Relaxed point defects in Te4InMg2Li (I-42m)

Each is one defect in a periodic cell, named by the atoms that it adds and removes. Nearby atoms may have rearranged, and its site needn't be the most stable one. Unless it was free, the lattice is the bulk crystal's, which may come from another functional.

Mg in place of one Li atom (In12Li11Mg25Te48, charge +1), relaxed in r2SCAN+rVV10:
96
Lattice="-9.6835 -9.6835 -6.3523 9.6835 -9.6835 -6.3523 6.4557 -6.4557 12.7047" pbc="T T T"
Te 1.639 -17.736 -11.139
Mg 0.033 -16.118 -9.566
Te 1.584 -14.493 -7.938
Mg 0 -19.365 -6.353
In 3.265 -16.108 -6.407
Li -0.001 -12.901 -6.351
Li 6.452 -12.92 -6.357
In 3.227 -9.685 -6.354
Te 4.879 -20.951 -4.763
Te -1.587 -14.493 -4.764
Te 4.859 -14.512 -4.762
Te -4.859 -11.325 -4.774
Te 1.589 -11.313 -4.774
Te 8.057 -11.319 -4.786
Te -1.585 -8.053 -4.773
Te 4.865 -8.049 -4.771
Te 1.621 -17.745 -4.749
Mg 6.457 -16.161 -3.182
Mg -3.224 -12.892 -3.165
Mg 3.209 -12.912 -3.186
Mg 9.656 -12.938 -3.211
Mg -6.429 -9.658 -3.213
Mg 0.002 -9.681 -3.172
Mg 6.434 -9.719 -3.213
Mg -3.21 -6.451 -3.188
Mg 3.222 -6.466 -3.176
Mg 3.251 -19.398 -3.138
Mg -0.028 -16.115 -3.137
Te 4.819 -24.183 -1.579
Te 1.636 -21.001 -1.562
Te 4.817 -17.728 -1.574
Te 8.099 -14.561 -1.585
Te -4.821 -14.539 -1.586
Te 1.642 -14.547 -1.576
Te -1.626 -11.274 -1.576
Te 4.809 -11.271 -1.587
Te 11.304 -11.304 -1.604
Te -4.804 -8.103 -1.589
Te 1.639 -8.093 -1.577
Te 8.063 -8.064 -1.607
Te -1.633 -4.82 -1.579
Te 4.822 -4.823 -1.59
In 6.462 -19.368 0
Li 9.685 -16.153 0.004
Li -3.231 -16.132 0.01
Li 3.228 -16.139 0.008
In 0.001 -12.91 0.009
In 6.421 -12.948 -0.046
Li -3.211 -9.684 0.001
Li 3.214 -9.686 0.001
In -0.001 -6.458 -0.004
In 6.419 -6.421 0.047
Li 3.23 -3.229 -0.001
In -6.421 -12.943 0.054
Te 4.821 -21.001 1.582
Te 1.641 -17.73 1.588
Te 8.087 -17.731 1.583
Te 11.271 -14.557 1.59
Te -1.632 -14.547 1.583
Te 4.822 -14.542 1.593
Te 1.637 -11.278 1.584
Te 8.063 -11.302 1.603
Te -1.626 -8.094 1.583
Te 4.806 -8.095 1.587
Te 1.64 -4.821 1.579
Mg 3.238 -19.36 3.179
Mg 9.694 -19.36 3.165
Mg 12.921 -16.152 3.189
Mg 0.005 -16.135 3.179
Mg 6.462 -16.143 3.184
Mg -3.212 -12.919 3.189
Mg 3.222 -12.903 3.184
Mg 9.715 -12.931 3.214
Mg 0.007 -9.684 3.179
Mg 6.431 -9.651 3.213
Mg 3.21 -6.453 3.19
Te -1.581 -17.779 4.767
Te 4.867 -17.773 4.775
Te 11.316 -17.778 4.777
Te 1.597 -14.504 4.772
Te 8.046 -14.498 4.774
Te -1.588 -11.314 4.773
Te 4.869 -11.319 4.774
Te 1.595 -8.053 4.779
Te 8.05 -8.048 4.787
In -3.22 -16.142 6.329
Li 0.011 -12.905 6.344
In 3.233 -16.135 6.352
Li 6.457 -12.911 6.356
Li 12.918 -12.918 6.362
In 3.233 -9.682 6.361
In 9.684 -9.682 6.377
Te 1.598 -11.322 7.935
Te 8.048 -11.323 7.939
Te 4.868 -8.048 7.936
Mg 6.457 -9.685 9.532

Li in place of one Mg atom (In12Li13Mg23Te48, charge -1), relaxed in r2SCAN+rVV10:
96
Lattice="-9.6835 -9.6835 -6.3523 9.6835 -9.6835 -6.3523 6.4557 -6.4557 12.7047" pbc="T T T"
Te 1.617 -17.695 -11.084
Li 0.001 -16.138 -9.529
Te -1.56 -17.756 -7.973
Te 1.559 -14.523 -7.973
Te 1.591 -20.948 -7.939
In 3.221 -22.583 -6.359
In 3.197 -16.086 -6.396
Li 0.023 -12.944 -6.372
In -3.229 -9.697 -6.36
Li 6.459 -12.903 -6.345
In -9.63 -9.65 -6.306
In 3.237 -9.685 -6.347
Te 4.863 -20.962 -4.767
Te 1.603 -17.763 -4.785
Te -1.605 -14.518 -4.782
Te 4.868 -14.508 -4.771
Te -4.861 -11.322 -4.765
Te 1.588 -11.317 -4.77
Te 8.054 -11.31 -4.777
Te -1.599 -8.052 -4.774
Te 4.87 -8.051 -4.766
Mg 3.222 -19.349 -3.186
Mg 0.001 -16.142 -3.197
Mg 6.446 -16.137 -3.172
Mg -3.223 -12.925 -3.191
Mg 3.232 -12.916 -3.185
Mg 9.675 -12.897 -3.177
Mg -0.002 -9.684 -3.178
Mg -6.472 -9.648 -3.21
Mg -3.244 -6.464 -3.174
Mg 3.242 -6.449 -3.173
Mg 6.488 -9.667 -3.143
Te 4.819 -17.729 -1.587
Te 1.631 -14.547 -1.584
Te 8.093 -14.547 -1.579
Te -1.642 -11.279 -1.583
Te 4.812 -11.278 -1.584
Te -4.827 -8.089 -1.573
Te 1.635 -8.089 -1.583
Te -1.637 -4.823 -1.586
Te 4.823 -4.824 -1.572
Li 3.251 -22.569 0.018
In 0.007 -19.363 -0.003
In 6.396 -19.396 0.044
Li 3.228 -16.142 -0.005
Li 9.677 -16.144 0.01
In -0.007 -12.917 0
In 6.451 -12.908 -0.003
Li -3.237 -9.679 -0.003
Li 3.226 -9.686 0.007
Li 9.654 -9.653 -0.02
In -0.003 -6.456 0.002
In 6.487 -6.507 -0.046
Li 3.232 -3.233 -0.003
Te 4.837 -21.035 1.622
Te 1.633 -17.727 1.584
Te 8.082 -17.738 1.572
Te -1.643 -14.544 1.589
Te 4.82 -14.545 1.585
Te 11.283 -14.548 1.583
Te 1.623 -11.277 1.587
Te 8.09 -11.279 1.582
Te -1.636 -8.09 1.587
Te 4.818 -8.085 1.583
Te 1.629 -4.822 1.588
Mg 3.244 -19.402 3.148
Mg 9.645 -19.38 3.21
Mg 6.461 -16.152 3.175
Mg -0.005 -16.146 3.182
Mg 12.924 -16.13 3.192
Mg -3.236 -12.909 3.2
Mg 3.226 -12.912 3.179
Mg 9.681 -12.914 3.175
Mg -0.018 -9.691 3.194
Mg 6.449 -9.679 3.17
Mg 3.229 -6.461 3.176
Te 4.863 -17.784 4.768
Te 11.322 -17.772 4.764
Te 1.593 -14.505 4.769
Te 8.048 -14.507 4.772
Te 14.514 -14.514 4.787
Te -1.61 -11.307 4.785
Te 4.862 -11.315 4.773
Te 11.319 -11.319 4.762
Te 1.589 -8.049 4.773
Te 8.049 -8.048 4.767
Te 4.86 -4.861 4.77
Li -0.027 -12.936 6.366
Li 6.455 -12.914 6.353
In 3.219 -9.688 6.364
Li 6.453 -6.456 6.351
Te 1.58 -11.315 7.94
Te 8.051 -11.317 7.93
Te 4.862 -8.05 7.936
Mg 6.462 -9.681 9.533
Te 8.089 -8.094 11.124

Mg in place of one In atom (In11Li12Mg25Te48, charge -1), relaxed in r2SCAN+rVV10:
96
Lattice="-9.6835 -9.6835 -6.3523 9.6835 -9.6835 -6.3523 6.4557 -6.4557 12.7047" pbc="T T T"
Te 1.622 -17.742 -11.147
Mg 0.053 -16.17 -9.557
Te 1.585 -14.494 -7.923
In 3.228 -16.139 -6.36
In -3.249 -9.688 -6.353
In 3.243 -9.684 -6.353
Mg 9.679 -9.681 -6.352
Li -0.006 -12.91 -6.346
Li 6.472 -12.889 -6.334
Te 4.865 -20.951 -4.789
Te 1.59 -17.774 -4.773
Te -1.601 -14.51 -4.77
Te 4.859 -14.506 -4.772
Te -4.876 -11.315 -4.76
Te 1.594 -11.314 -4.77
Te 8.056 -11.311 -4.796
Te -1.6 -8.058 -4.773
Te 4.867 -8.057 -4.757
Mg 3.227 -19.376 -3.184
Mg -0.007 -16.144 -3.176
Mg 6.451 -16.14 -3.174
Mg -3.241 -12.911 -3.182
Mg 3.228 -12.912 -3.174
Mg 9.623 -12.885 -3.205
Mg -0.002 -9.685 -3.175
Mg 6.483 -9.745 -3.203
Mg -6.49 -9.63 -3.205
Mg -3.227 -6.453 -3.172
Mg 3.227 -6.459 -3.181
Te 4.829 -24.192 -1.557
Te 4.819 -17.742 -1.584
Te 8.087 -14.561 -1.57
Te 1.629 -14.547 -1.583
Te -1.636 -11.283 -1.586
Te 4.804 -11.273 -1.566
Te 11.27 -11.277 -1.608
Te -4.811 -8.095 -1.576
Te 1.628 -8.089 -1.579
Te 8.09 -8.097 -1.604
Te -1.632 -4.813 -1.594
Te 4.813 -4.821 -1.578
In 6.452 -19.388 -0.001
Li 9.68 -16.151 -0.001
Li 3.23 -16.14 -0.007
In -0.017 -12.926 0.011
In 6.447 -12.917 -0.005
In 12.893 -12.895 -0.009
Li -3.221 -9.681 -0.002
Li 3.215 -9.684 0.01
Li 9.682 -9.686 -0.018
In 6.463 -6.469 -0.021
In -0.006 -6.441 0
Li 3.195 -3.204 -0.026
Te 4.822 -21.012 1.595
Te 1.642 -17.729 1.567
Te 8.083 -17.742 1.582
Te -1.641 -14.548 1.6
Te 4.816 -14.547 1.589
Te 11.266 -14.55 1.564
Te 1.625 -11.284 1.585
Te 8.084 -11.277 1.576
Te -1.631 -8.088 1.587
Te 4.819 -8.087 1.581
Te 1.625 -4.816 1.591
Mg 3.223 -19.373 3.17
Mg 9.686 -19.368 3.183
Mg -0.031 -16.194 3.201
Mg 6.453 -16.146 3.179
Mg 12.941 -16.077 3.202
Mg -3.287 -12.938 3.202
Mg 3.218 -12.916 3.187
Mg 9.685 -12.916 3.167
Mg -0.007 -9.69 3.185
Mg 6.45 -9.684 3.174
Mg 3.22 -6.448 3.172
Te 4.856 -17.776 4.774
Te 11.326 -17.766 4.755
Te 1.581 -14.511 4.761
Te 8.05 -14.509 4.768
Te -1.6 -11.33 4.76
Te 4.859 -11.316 4.77
Te 11.314 -11.323 4.767
Te 1.597 -8.053 4.768
Te 8.04 -8.051 4.774
Te 4.856 -4.861 4.773
Li 6.448 -12.92 6.346
Li 12.928 -12.936 6.331
Li -0.019 -12.934 6.38
In 3.239 -9.669 6.371
In 9.682 -9.69 6.355
Li 6.448 -6.452 6.362
Te 1.595 -11.316 7.931
Te 8.041 -11.332 7.922
Te 4.866 -8.043 7.955
Mg 6.51 -9.655 9.556
Te 8.077 -8.076 11.144
